Relaxed surfaces of NbH2 (Fm-3m)

Miller indices refer to the conventional cell with roughly a = 4.6 Å. A slab's termination, or an adsorbate's site, needn't be the most stable one. Unless it was free, the lattice is the bulk crystal's, which may come from another functional.

A (111) slab (12 H and 6 Nb atoms), relaxed in r2SCAN:
18
Lattice="3.2151 0 0 -1.6075 2.7843 0 0 0 29.218" pbc="T T F"
H 1.608 0.928 7.293
Nb 0 0 8.12
H 0 1.856 8.68
H 0 0 10.003
Nb 0 1.856 10.667
H 1.608 0.928 11.308
H 0 1.856 12.627
Nb 1.608 0.928 13.286
H 0 0 13.956
H 1.608 0.928 15.262
Nb 0 0 15.932
H 0 1.856 16.591
H 0 0 17.91
Nb 0 1.856 18.551
H 1.608 0.928 19.215
H 0 1.856 20.538
Nb 1.608 0.928 21.098
H 0 0 21.925
